Relaxed surfaces of CsZr7Y14Ni14Si14Cl14 (P-3)

Miller indices refer to the conventional cell with roughly a = 10.4 Å, c = 15.8 Å. A slab's termination, or an adsorbate's site, needn't be the most stable one. Unless it was free, the lattice is the bulk crystal's, which may come from another functional.

A (0001) slab (28 Cl, 2 Cs, 28 Ni, 28 Si, 28 Y and 14 Zr atoms), relaxed in r2SCAN+rVV10:
128
Lattice="10.4394 0 0 0 18.0816 0 0 0 32.1552" pbc="T T F"
Cs 10.419 18.003 8.29
Cl 4.45 0.82 10.811
Cl 0.724 2.086 10.757
Cl 7.466 3.371 10.802
Cl 3.72 4.696 10.79
Cl 10.422 5.98 10.785
Cl 6.697 7.271 10.776
Cl 2.926 8.615 10.797
Cl 1.483 16.353 10.81
Cl 8.22 17.592 10.797
Cl 9.654 9.963 10.877
Cl 5.985 11.251 10.874
Cl 2.233 12.523 10.92
Cl 8.977 13.793 11.025
Cl 5.278 15.068 10.974
Y 2.223 6.429 12.445
Y 8.932 7.719 12.443
Y 5.201 9.021 12.412
Y 6.687 1.262 12.511
Y 3 2.58 12.492
Y 9.681 3.861 12.492
Y 5.965 5.128 12.465
Y 1.461 10.338 12.515
Y 8.17 11.646 12.621
Y 4.5 12.936 12.594
Y 0.781 14.204 12.639
Y 3.758 16.781 12.566
Y 10.424 18.054 12.552
Y 7.453 15.462 12.684
Si 7.416 9.379 14.236
Si 2.217 0.469 14.293
Si 8.941 1.725 14.313
Si 5.217 3.009 14.314
Si 1.491 4.296 14.303
Si 8.198 5.568 14.295
Si 4.462 6.859 14.252
Si 0.727 8.133 14.272
Si 3.719 10.695 14.257
Ni 0.728 2.165 14.435
Ni 10.429 5.998 14.441
Ni 6.69 7.26 14.421
Ni 2.967 8.56 14.388
Ni 9.674 9.866 14.433
Ni 5.952 11.157 14.449
Si 3.041 14.663 14.359
Si 9.723 15.946 14.371
Si 5.943 17.248 14.358
Ni 4.457 0.877 14.498
Ni 7.448 3.431 14.481
Ni 3.722 4.717 14.466
Si 0.002 12.035 14.535
Ni 2.235 12.476 14.523
Si 6.711 13.344 14.523
Ni 1.519 16.381 14.474
Ni 8.203 17.662 14.456
Ni 8.951 13.762 15.02
Ni 5.24 15.072 14.999
Zr 8.93 7.711 16.046
Zr 5.194 8.966 16.04
Zr 1.578 10.17 16.046
Zr 8.115 11.364 16.026
Zr 0.026 0.074 16.115
Zr 6.729 1.329 16.109
Zr 2.967 2.584 16.098
Zr 9.708 3.86 16.087
Zr 5.951 5.181 16.069
Zr 2.252 6.457 16.058
Zr 4.346 12.751 16.05
Zr 0.874 14.371 16.105
Zr 7.544 15.758 16.129
Zr 3.642 16.952 16.109
Ni 6.709 13.361 17.135
Ni 10.419 12.051 17.156
Si 8.948 13.779 17.632
Ni 2.984 14.646 17.632
Si 5.218 15.087 17.62
Ni 8.969 1.78 17.734
Ni 5.23 3.043 17.715
Ni 1.498 4.324 17.69
Ni 8.211 5.61 17.674
Ni 4.492 6.875 17.721
Ni 0.763 8.164 17.657
Ni 7.456 9.461 17.699
Ni 3.7 10.741 17.681
Ni 9.707 15.965 17.706
Ni 5.985 17.256 17.722
Ni 2.253 0.481 17.767
Si 0.002 6.031 17.842
Si 6.718 7.316 17.842
Si 9.716 9.874 17.798
Si 5.936 11.176 17.785
Si 2.179 12.459 17.797
Si 4.492 0.908 17.883
Si 0.758 2.182 17.903
Si 7.462 3.473 17.86
Si 3.729 4.745 17.852
Si 3.003 8.572 17.862
Si 1.501 16.427 17.898
Si 8.243 17.743 17.919
Y 8.206 11.661 19.471
Y 4.439 12.918 19.516
Y 7.489 15.476 19.535
Y 8.972 7.779 19.644
Y 5.235 9.068 19.603
Y 1.462 10.341 19.589
Y 0.719 14.187 19.561
Y 3.758 16.784 19.64
Y 0.019 0.02 19.743
Y 6.727 1.322 19.712
Y 2.996 2.612 19.711
Y 9.695 3.913 19.69
Y 5.978 5.179 19.663
Y 2.219 6.461 19.664
Cl 6.682 13.329 21.13
Cl 10.381 12.054 21.182
Cl 2.987 14.599 21.236
Cl 0.77 8.221 21.344
Cl 3.737 10.77 21.345
Cl 9.674 15.871 21.281
Cl 6.005 17.159 21.279
Cl 2.293 0.426 21.359
Cl 8.962 1.77 21.379
Cl 5.237 3.061 21.371
Cl 1.5 4.344 21.365
Cl 8.193 5.67 21.353
Cl 4.495 6.955 21.398
Cl 7.439 9.53 21.359
Cs 5.24 9.12 23.865

A (0001) slab (56 Cl, 4 Cs, 56 Ni, 56 Si, 56 Y and 28 Zr atoms), relaxed in r2SCAN+rVV10:
256
Lattice="10.4394 0 0 0 18.0816 0 0 0 47.9305" pbc="T T F"
Cs 10.416 18.04 8.254
Cl 0.715 2.113 10.723
Cl 6.69 7.296 10.744
Cl 4.441 0.843 10.775
Cl 7.458 3.395 10.765
Cl 3.711 4.72 10.756
Cl 10.414 6.004 10.754
Cl 2.92 8.635 10.767
Cl 9.647 9.986 10.847
Cl 5.975 11.273 10.845
Cl 1.475 16.376 10.775
Cl 8.21 17.616 10.76
Cl 2.221 12.541 10.889
Cl 5.268 15.086 10.941
Cl 8.967 13.81 10.99
Y 5.957 5.154 12.429
Y 2.215 6.451 12.416
Y 8.924 7.743 12.414
Y 5.193 9.043 12.384
Y 6.68 1.284 12.473
Y 2.99 2.604 12.457
Y 9.674 3.886 12.459
Y 1.453 10.355 12.486
Y 3.748 16.801 12.531
Y 10.415 18.077 12.517
Y 8.16 11.667 12.591
Y 4.486 12.956 12.563
Y 0.77 14.226 12.605
Y 7.445 15.48 12.648
Si 4.455 6.879 14.224
Si 0.718 8.153 14.242
Si 7.407 9.401 14.208
Si 3.709 10.714 14.229
Si 2.209 0.493 14.257
Si 8.93 1.748 14.278
Si 5.21 3.033 14.281
Si 1.483 4.318 14.274
Si 8.188 5.591 14.263
Si 3.031 14.686 14.327
Si 9.712 15.966 14.329
Si 5.935 17.271 14.324
Ni 0.718 2.189 14.406
Ni 7.439 3.455 14.436
Ni 3.714 4.739 14.429
Ni 10.42 6.019 14.412
Ni 6.682 7.282 14.387
Ni 2.958 8.579 14.358
Ni 9.666 9.887 14.404
Ni 5.942 11.178 14.416
Ni 1.509 16.405 14.444
Ni 8.194 17.684 14.421
Ni 4.45 0.901 14.451
Si 10.431 12.056 14.505
Ni 2.226 12.497 14.491
Si 6.699 13.365 14.492
Ni 8.938 13.782 14.984
Ni 5.229 15.093 14.974
Zr 5.948 5.201 16.042
Zr 2.246 6.479 16.031
Zr 8.921 7.73 16.021
Zr 5.187 8.986 16.015
Zr 1.568 10.187 16.019
Zr 8.104 11.386 15.996
Zr 4.335 12.768 16.021
Zr 0.014 0.095 16.072
Zr 6.716 1.357 16.074
Zr 2.968 2.606 16.064
Zr 9.692 3.887 16.055
Zr 0.86 14.392 16.067
Zr 7.537 15.779 16.091
Zr 3.635 16.981 16.072
Ni 10.408 12.073 17.118
Ni 6.699 13.386 17.093
Ni 8.204 5.63 17.648
Ni 0.755 8.187 17.635
Ni 3.691 10.762 17.646
Si 8.937 13.801 17.599
Ni 2.975 14.666 17.59
Si 5.207 15.106 17.588
Ni 2.244 0.502 17.737
Ni 8.96 1.802 17.705
Ni 5.222 3.062 17.678
Ni 1.492 4.348 17.656
Ni 4.486 6.897 17.686
Ni 7.446 9.483 17.664
Ni 9.696 15.987 17.677
Ni 5.972 17.276 17.68
Si 7.454 3.493 17.84
Si 3.723 4.767 17.826
Si 10.436 6.055 17.813
Si 6.711 7.337 17.818
Si 2.996 8.593 17.835
Si 9.707 9.896 17.768
Si 5.926 11.2 17.757
Si 2.168 12.48 17.763
Si 4.481 0.927 17.861
Si 0.752 2.209 17.859
Si 1.495 16.445 17.853
Si 8.225 17.765 17.876
Y 8.193 11.681 19.449
Y 4.422 12.936 19.497
Y 0.716 14.205 19.521
Y 7.466 15.498 19.492
Y 0.01 0.045 19.642
Y 5.969 5.2 19.649
Y 2.217 6.482 19.647
Y 8.964 7.804 19.63
Y 5.228 9.092 19.594
Y 1.457 10.364 19.571
Y 3.755 16.795 19.6
Y 6.707 1.339 19.676
Y 2.991 2.64 19.675
Y 9.692 3.941 19.655
Cl 10.373 12.091 21.141
Cl 6.672 13.365 21.091
Cl 2.962 14.641 21.21
Cl 5.226 3.061 21.341
Cl 1.486 4.342 21.337
Cl 8.195 5.674 21.316
Cl 4.486 6.964 21.341
Cl 0.761 8.239 21.302
Cl 7.444 9.562 21.296
Cl 3.718 10.806 21.285
Cl 9.672 15.925 21.274
Cl 6.003 17.18 21.256
Cl 2.246 0.432 21.358
Cl 8.977 1.754 21.377
Cs 5.23 9.15 23.951
Cs 10.429 17.973 23.98
Cl 4.458 0.802 26.628
Cl 0.734 2.077 26.589
Cl 7.464 3.367 26.615
Cl 3.734 4.699 26.594
Cl 10.433 5.979 26.589
Cl 6.682 7.287 26.553
Cl 2.973 8.608 26.573
Cl 1.501 16.317 26.646
Cl 8.215 17.56 26.634
Cl 9.656 9.942 26.674
Cl 5.987 11.198 26.656
Cl 2.258 12.482 26.721
Cl 8.987 13.758 26.84
Cl 5.287 15.032 26.789
Y 6.695 1.237 28.3
Y 3.002 2.559 28.283
Y 9.69 3.841 28.282
Y 5.967 5.099 28.275
Y 2.228 6.401 28.256
Y 8.952 7.701 28.254
Y 5.21 8.995 28.288
Y 1.465 10.327 28.331
Y 10.431 18.031 28.336
Y 8.193 11.624 28.438
Y 4.504 12.917 28.41
Y 0.797 14.186 28.434
Y 3.763 16.758 28.36
Y 7.466 15.442 28.481
Si 2.224 0.448 30.096
Si 8.948 1.704 30.112
Si 5.223 2.985 30.117
Si 1.496 4.274 30.104
Si 8.205 5.548 30.091
Si 4.468 6.831 30.072
Si 0.739 8.114 30.07
Si 7.434 9.357 30.054
Si 3.724 10.677 30.077
Ni 0.734 2.144 30.245
Ni 6.699 7.239 30.226
Ni 2.976 8.539 30.193
Si 3.052 14.642 30.168
Si 9.733 15.922 30.173
Si 5.952 17.226 30.163
Ni 4.465 0.854 30.296
Ni 7.455 3.411 30.282
Ni 3.728 4.693 30.275
Ni 10.437 5.978 30.252
Ni 9.687 9.846 30.251
Ni 5.963 11.136 30.253
Si 0.013 12.017 30.343
Ni 2.245 12.457 30.341
Si 6.722 13.322 30.331
Ni 1.529 16.36 30.285
Ni 8.213 17.64 30.266
Ni 8.96 13.736 30.837
Ni 5.251 15.049 30.812
Zr 8.123 11.344 31.839
Zr 0.032 0.055 31.915
Zr 6.739 1.31 31.91
Zr 2.973 2.561 31.9
Zr 9.711 3.84 31.889
Zr 5.967 5.154 31.876
Zr 2.252 6.435 31.867
Zr 8.943 7.683 31.856
Zr 5.205 8.946 31.859
Zr 1.585 10.141 31.858
Zr 4.36 12.731 31.864
Zr 0.884 14.354 31.91
Zr 7.555 15.736 31.934
Zr 3.652 16.935 31.912
Ni 6.721 13.341 32.947
Ni 10.43 12.029 32.957
Si 8.96 13.758 33.438
Ni 2.994 14.625 33.439
Si 5.228 15.066 33.425
Ni 8.977 1.759 33.544
Ni 5.239 3.022 33.519
Ni 1.506 4.302 33.502
Ni 8.22 5.586 33.494
Ni 4.502 6.852 33.525
Ni 0.77 8.14 33.479
Ni 7.465 9.439 33.51
Ni 3.71 10.718 33.486
Ni 9.717 15.945 33.515
Ni 5.993 17.235 33.526
Ni 2.261 0.461 33.573
Si 0.01 6.008 33.65
Si 9.724 9.852 33.606
Si 5.947 11.156 33.601
Si 2.189 12.436 33.604
Si 4.502 0.888 33.688
Si 0.764 2.161 33.706
Si 7.471 3.45 33.667
Si 3.737 4.723 33.657
Si 6.729 7.292 33.652
Si 3.011 8.548 33.674
Si 1.51 16.408 33.701
Si 8.252 17.722 33.723
Y 8.214 11.642 35.282
Y 4.449 12.896 35.325
Y 7.499 15.455 35.34
Y 5.245 9.046 35.414
Y 1.472 10.321 35.4
Y 0.734 14.167 35.367
Y 3.767 16.767 35.444
Y 6.735 1.297 35.517
Y 3.005 2.589 35.515
Y 9.702 3.887 35.501
Y 5.986 5.155 35.471
Y 2.23 6.436 35.474
Y 8.979 7.757 35.458
Y 0.027 18.079 35.547
Cl 6.692 13.313 36.941
Cl 10.391 12.037 36.99
Cl 2.998 14.581 37.042
Cl 9.684 15.849 37.085
Cl 6.012 17.136 37.084
Cl 2.299 0.406 37.164
Cl 8.969 1.745 37.187
Cl 5.245 3.037 37.176
Cl 1.508 4.32 37.174
Cl 8.201 5.646 37.165
Cl 4.505 6.928 37.207
Cl 0.779 8.197 37.155
Cl 7.449 9.507 37.171
Cl 3.745 10.747 37.156
Cs 5.243 9.082 39.677

A (3-1-22) slab (56 Cl, 4 Cs, 56 Ni, 56 Si, 56 Y and 28 Zr atoms), relaxed in r2SCAN+rVV10 with the first 99 atoms held:
256
Lattice="18.9166 0 0 -7.3944 25.1019 0 0 0 28.5192" pbc="T T F"
Cl -1.494 20.223 12.348
Cl 9.213 2.282 12.377
Cl 10.863 5.868 12.367
Cl 12.51 9.48 12.387
Cl 14.136 13.021 12.387
Cl -3.12 16.635 12.368
Cl 0.166 23.796 12.366
Si 17.078 0.853 12.733
Y 11.838 3.247 12.737
Si -0.176 4.428 12.728
Si 1.455 8.015 12.746
Y 15.189 10.394 12.724
Si 3.111 11.592 12.726
Si 4.762 15.179 12.734
Si 6.402 18.769 12.731
Si 8.031 22.354 12.733
Y 2.801 24.766 12.741
Y 13.488 6.822 12.757
Y -2.13 14.009 12.754
Y -0.491 17.582 12.751
Y 1.164 21.187 12.754
Si 12.948 0.569 13.061
Y 0.915 1.763 13.05
Si 14.579 4.156 13.08
Y 2.565 5.337 13.071
Si 16.242 7.731 13.075
Y 4.207 8.92 13.066
Si -1.022 11.332 13.074
Y 5.844 12.499 13.053
Si 0.606 14.917 13.076
Y 7.5 16.104 13.056
Si 2.246 18.507 13.073
Y 9.138 19.677 13.053
Si 3.897 22.094 13.081
Y 10.736 23.292 13.084
Cl 3.54 2.717 13.44
Cl 5.19 6.302 13.431
Cl 6.842 9.89 13.441
Cl 10.128 17.051 13.439
Cl 11.789 20.665 13.42
Cl -5.502 24.206 13.42
Cl 8.502 13.463 13.459
Ni 14.325 2.106 14.049
Ni -1.3 9.28 14.047
Ni 1.981 16.46 14.049
Ni 5.285 23.624 14.049
Ni 15.958 5.693 14.055
Ni 0.339 12.873 14.058
Ni 3.631 20.041 14.052
Zr 16.872 3.123 14.471
Zr -0.402 6.69 14.48
Zr 1.246 10.289 14.482
Cs 11.522 12.077 14.471
Zr 2.882 13.866 14.461
Zr 4.53 17.464 14.462
Zr 6.172 21.032 14.472
Zr 7.825 24.628 14.471
Ni 17.759 0.53 14.893
Ni 0.497 4.113 14.89
Ni 2.147 7.695 14.894
Ni 3.789 11.281 14.885
Ni 5.428 14.875 14.895
Ni 7.087 18.461 14.888
Ni 8.72 22.048 14.894
Cl 11.255 3.49 15.522
Cl 12.916 7.103 15.503
Cl 14.542 10.691 15.484
Cl -2.714 14.264 15.502
Cl -1.062 17.853 15.512
Cl 0.588 21.438 15.503
Cl 2.235 25.05 15.523
Y 12.308 0.863 15.859
Si 0.231 2.06 15.861
Y 13.906 4.477 15.89
Si 1.881 5.648 15.87
Y 15.545 8.051 15.886
Si 3.522 9.237 15.867
Y -1.717 11.656 15.889
Si 5.15 12.822 15.868
Y -0.079 15.234 15.877
Si 6.803 16.423 15.868
Y 1.563 18.818 15.872
Si 8.465 19.999 15.863
Y 3.213 22.392 15.892
Si 10.097 23.586 15.882
Si 15.014 1.801 16.21
Y 2.964 2.967 16.189
Si 16.642 5.386 16.212
Y 4.619 6.572 16.192
Si -0.634 8.975 16.208
Y 6.258 10.145 16.188
Si 1.017 12.563 16.217
Y 7.856 13.76 16.219
Si 2.673 16.139 16.197
Y 9.557 17.333 16.186
Si 4.304 19.726 16.215
Y 11.207 20.907 16.206
Si 5.967 23.301 16.21
Y -6.068 24.491 16.202
Zr 13.012 0.534 8.618
Zr 14.656 4.144 8.614
Zr 16.293 7.708 8.619
Zr -0.969 11.32 8.618
Zr 0.676 14.881 8.62
Zr 2.327 18.463 8.623
Zr 3.968 22.043 8.616
Ni 15.385 1.625 8.779
Ni 17.044 5.209 8.77
Ni -0.236 8.798 8.775
Ni 1.428 12.376 8.764
Ni 3.069 15.952 8.772
Ni 4.711 19.534 8.774
Ni 6.35 23.127 8.778
Cl 10.659 8.123 9.074
Cl 13.957 15.31 9.074
Cl 12.267 11.735 9.216
Cl -3.375 18.96 9.232
Cl -1.764 22.491 9.249
Cl 7.295 1.023 9.265
Cl 8.917 4.542 9.254
Si 16.946 3.081 9.503
Si -0.32 6.664 9.51
Si 1.321 10.258 9.514
Si 2.972 13.83 9.52
Si 4.618 17.411 9.522
Si 6.261 20.992 9.508
Si 7.916 24.587 9.5
Y 9.812 2.003 9.742
Y -0.877 19.945 9.738
Y 11.399 5.625 9.771
Y 13.036 9.207 9.754
Y 14.685 12.801 9.753
Y -2.586 16.38 9.774
Y 0.722 23.547 9.782
Si 12.452 2.976 9.896
Si 14.089 6.56 9.911
Si 15.744 10.143 9.881
Si -1.536 13.733 9.908
Si 0.113 17.306 9.9
Si 1.764 20.903 9.903
Si 3.404 24.474 9.9
Y 17.912 0.475 10.036
Y 0.639 4.04 10.033
Y 2.29 7.65 10.046
Y 3.957 11.203 10.036
Y 5.607 14.789 10.039
Y 7.249 18.377 10.033
Y 8.866 21.968 10.035
Cl 1.661 1.411 10.335
Cl 3.304 4.998 10.32
Cl 4.93 8.562 10.344
Cl 6.583 12.168 10.344
Cl 8.231 15.759 10.348
Cl 9.888 19.363 10.34
Cl 11.52 22.939 10.335
Ni 12.224 0.899 10.936
Ni 13.874 4.487 10.941
Ni 15.515 8.076 10.943
Ni -1.756 11.664 10.944
Ni -0.108 15.244 10.942
Ni 1.535 18.831 10.942
Ni 3.187 22.413 10.943
Zr 14.823 1.89 11.222
Zr 16.467 5.464 11.231
Zr -0.799 9.051 11.226
Zr 0.849 12.645 11.231
Zr 2.492 16.216 11.236
Zr 4.138 19.806 11.236
Zr 5.777 23.386 11.223
Cs 6.261 3.673 11.324
Cs -4.464 21.546 11.34
Ni 17.451 2.851 11.726
Ni 0.185 6.433 11.729
Ni 1.815 10.017 11.735
Ni 3.478 13.599 11.73
Ni 5.121 17.183 11.733
Ni 6.763 20.769 11.725
Ni 8.396 24.366 11.733
Cl 3.918 0.374 16.623
Cl 5.585 3.947 16.616
Cl 7.208 7.544 16.624
Cl 8.861 11.156 16.635
Cl 10.483 14.697 16.636
Cl 12.136 18.307 16.663
Cl -5.131 21.894 16.655
Ni 16.367 3.345 17.274
Ni -0.9 6.926 17.266
Ni 0.744 10.511 17.266
Ni 2.399 14.097 17.263
Ni 4.045 17.677 17.262
Ni 5.677 21.269 17.273
Ni 7.337 24.853 17.266
Zr 17.239 0.778 17.396
Zr -0.037 4.355 17.387
Zr 1.606 7.946 17.386
Zr 3.248 11.528 17.388
Zr 4.895 15.117 17.395
Zr 6.547 18.712 17.388
Zr 8.193 22.283 17.397
Cs 8.664 2.535 17.994
Ni 0.583 1.906 18.293
Ni 2.224 5.492 18.301
Ni 3.871 9.075 18.296
Ni 5.512 12.662 18.302
Ni 7.156 16.249 18.302
Ni 8.811 19.834 18.301
Ni 10.454 23.426 18.309
Cl 11.882 1.059 18.786
Cl 13.582 4.598 18.825
Cl 15.25 8.19 18.817
Cl -2.02 11.779 18.818
Cl -0.362 15.364 18.822
Cl 1.284 18.949 18.823
Cl 2.916 22.563 18.83
Y 14.621 1.976 19.041
Si 2.23 3.31 18.985
Y 16.258 5.56 19.046
Si 3.882 6.911 18.986
Y -1.014 9.149 19.043
Si 5.515 10.489 18.971
Y 0.631 12.736 19.047
Si 7.155 14.078 19.009
Y 2.28 16.32 19.039
Si 8.804 17.663 18.973
Y 3.923 19.905 19.046
Si 10.455 21.253 18.982
Y 5.578 23.486 19.041
Si -6.811 24.84 18.979
Y 3.22 0.69 19.245
Y 6.513 7.868 19.243
Y 4.813 4.305 19.255
Y 8.143 11.457 19.288
Y 9.785 15.036 19.29
Y 11.448 18.623 19.284
Y -5.821 22.216 19.284
Si 17.413 2.862 19.364
Si 0.144 6.445 19.353
Si 1.785 10.033 19.357
Si 3.433 13.615 19.358
Si 5.083 17.207 19.357
Si 6.725 20.792 19.366
Si 8.365 24.382 19.367
Ni 17.532 0.635 19.797
Cl 5.726 1.767 19.767
Ni 0.263 4.221 19.79
Cl 7.332 5.268 19.769
Ni 1.907 7.808 19.788
Ni 3.552 11.391 19.791
Ni 5.187 14.984 19.802
Ni 6.845 18.567 19.793
Ni 8.491 22.155 19.798
Cl 10.552 12.515 19.905
Cl 8.845 8.952 20.065
Cl 12.129 16.127 20.064
Cl -5.141 19.73 20.088
Cl -3.475 23.327 20.079

A (0001) slab (14 Cl, 1 Cs, 14 Ni, 14 Si, 14 Y and 7 Zr atoms), relaxed in r2SCAN+rVV10 with the first 28 atoms held:
64
Lattice="10.4394 0 0 -5.2197 9.0408 0 0 0 29.5084" pbc="T T F"
Zr 0 0 13.431
Zr 6.699 1.295 13.432
Zr 2.992 2.591 13.432
Zr -0.748 3.887 13.429
Zr 5.968 5.154 13.432
Zr 2.228 6.45 13.429
Zr -1.48 7.745 13.429
Ni 2.236 0.43 14.997
Ni 8.949 1.721 14.997
Ni 5.22 3.014 15.006
Ni 1.495 4.31 15.01
Ni -2.235 5.591 15.01
Ni 4.475 6.889 14.997
Ni 0.74 8.181 15.01
Si 4.468 0.861 15.184
Si 0.749 2.162 15.164
Si 7.46 3.439 15.184
Si 3.731 4.741 15.184
Si 0 6.027 15.179
Si -3.722 7.312 15.164
Si 2.973 8.608 15.164
Y 0 0 16.921
Y 6.698 1.287 16.986
Y 2.985 2.597 16.986
Y -0.741 3.882 16.985
Y 5.976 5.157 16.986
Y 2.228 6.458 16.985
Y -1.487 7.741 16.985
Cl 4.477 0.863 8.217
Cl 0.743 2.148 8.223
Cl 7.454 3.445 8.217
Cl 3.729 4.733 8.217
Cl 0 6.027 8.217
Cl -3.731 7.323 8.223
Cl 2.988 8.61 8.223
Y 0 0 9.876
Y 6.716 1.291 9.861
Y 2.98 2.579 9.861
Y -0.747 3.873 9.86
Y 5.964 5.171 9.861
Y 2.239 6.457 9.86
Y -1.492 7.751 9.86
Si 2.241 0.431 11.7
Si 8.945 1.725 11.7
Si 5.22 3.014 11.691
Si 1.49 4.304 11.69
Si -2.238 5.598 11.69
Si 4.472 6.884 11.7
Si 0.747 8.18 11.69
Ni 4.477 0.861 11.826
Ni 0.746 2.152 11.849
Ni 7.455 3.447 11.826
Ni 3.727 4.733 11.826
Ni 0 6.027 11.824
Ni -3.729 7.319 11.849
Ni 2.983 8.61 11.849
Cl 2.207 0.425 18.731
Cl 8.968 1.699 18.731
Cl 5.22 3.014 18.695
Cl 1.487 4.293 18.707
Cl -2.246 5.606 18.707
Cl 4.484 6.917 18.731
Cl 0.758 8.182 18.707
Cs 0 0 21.153

A (10-10) slab (28 Cl, 2 Cs, 28 Ni, 28 Si, 28 Y and 14 Zr atoms), relaxed in r2SCAN+rVV10:
128
Lattice="10.4394 0 0 0 15.7752 0 0 0 34.0398" pbc="T T F"
Si 6.666 6.464 8.107
Zr 4.428 7.965 8.321
Ni 6.648 8.879 8.299
Cl 6.6 12.964 8.361
Y 4.594 4.689 8.81
Y 4.627 11.245 8.78
Si 2.313 9.561 8.878
Cl 2.601 2.936 9.001
Ni 2.206 7.236 9.27
Si 0.13 6.331 9.471
Cl 10.246 12.896 9.534
Ni 0.299 8.808 9.617
Zr 8.386 7.874 9.758
Y 8.295 4.71 9.889
Y 8.148 11.269 9.853
Cl 6.111 2.947 10.257
Ni 5.918 6.979 10.417
Si 5.956 9.411 10.368
Ni 3.74 8.931 10.741
Cl 3.693 12.939 10.727
Si 3.719 6.406 10.805
Y 1.555 4.432 11.04
Y 1.384 11.313 11.017
Cl 9.674 2.801 11.452
Zr 1.417 7.825 11.64
Si 9.634 9.566 11.631
Ni 9.692 6.281 11.73
Cl 7.406 12.971 11.97
Si 7.437 6.431 12.113
Ni 7.426 8.927 12.056
Cs 5.247 15.772 12.159
Y 5.242 11.281 12.432
Y 5.194 4.506 12.459
Cl 3.052 2.648 12.823
Zr 5.07 7.864 12.835
Ni 2.965 6.141 12.997
Si 2.949 9.686 12.952
Cl 0.736 13.12 13.236
Ni 0.704 9.586 13.375
Si 0.741 5.98 13.496
Y 8.951 11.434 13.702
Y 8.897 4.333 13.758
Zr 9.062 7.861 13.994
Cl 6.635 2.63 14.079
Si 6.746 9.635 14.234
Ni 6.679 6.222 14.272
Cl 4.538 13.202 14.481
Ni 4.476 9.594 14.657
Si 4.423 6.013 14.764
Y 2.236 11.583 15.01
Y 2.22 4.146 15.126
Zr 2.235 7.871 15.199
Cl 10.337 2.581 15.519
Si 0.04 9.734 15.531
Ni 10.409 6.156 15.596
Cl 8.253 13.192 15.847
Ni 8.239 9.535 15.927
Si 8.167 6.057 15.996
Y 6.018 11.548 16.307
Y 5.955 4.205 16.407
Zr 5.898 7.881 16.423
Si 3.738 9.769 16.779
Cl 3.718 2.505 16.851
Ni 3.687 6.156 16.852
Ni 1.533 9.62 17.188
Cl 1.502 13.271 17.188
Si 1.482 6.006 17.261
Zr 9.761 7.894 17.617
Y 9.704 11.57 17.633
Y 9.641 4.227 17.733
Si 7.493 9.718 18.044
Ni 7.421 6.241 18.113
Cl 7.406 2.584 18.193
Ni 5.25 9.62 18.444
Si 5.18 6.041 18.509
Cl 5.322 13.194 18.521
Zr 2.984 7.904 18.841
Y 3 11.63 18.914
Y 2.984 4.192 19.03
Si 0.797 9.762 19.276
Ni 0.743 6.181 19.383
Cl 0.682 2.573 19.559
Si 8.913 6.14 19.806
Ni 8.98 9.553 19.768
Zr 6.597 7.914 20.046
Cl 9.024 13.145 19.961
Y 6.708 4.342 20.338
Y 6.762 11.442 20.282
Si 4.479 9.795 20.544
Ni 4.516 6.189 20.665
Cl 4.483 2.656 20.804
Ni 2.255 9.635 21.042
Si 2.271 6.09 21.088
Zr 0.15 7.911 21.205
Cl 2.168 13.127 21.217
Y 10.417 4.494 21.608
Y 0.026 11.269 21.581
Cs 10.412 0.003 21.881
Si 8.222 9.345 21.927
Ni 8.233 6.848 21.984
Cl 8.253 2.804 22.07
Ni 5.967 9.494 22.31
Si 6.025 6.209 22.408
Zr 3.802 7.95 22.4
Cl 5.985 12.974 22.588
Y 3.836 4.462 23.023
Y 3.665 11.343 23
Si 1.501 9.369 23.235
Cl 1.527 2.836 23.313
Ni 1.48 6.845 23.299
Ni 9.741 8.797 23.623
Si 9.703 6.364 23.671
Cl 9.549 12.829 23.782
Y 7.512 4.506 24.187
Y 7.364 11.066 24.151
Zr 7.273 7.902 24.282
Ni 4.921 6.967 24.423
Cl 5.413 2.879 24.506
Si 5.09 9.444 24.569
Ni 3.014 8.54 24.77
Cl 2.619 12.839 25.039
Si 2.906 6.214 25.162
Y 0.626 11.086 25.23
Y 0.592 4.531 25.26
Cl 9.059 2.811 25.678
Ni 9.011 6.896 25.741
Zr 0.792 7.81 25.719
Si 8.993 9.311 25.933
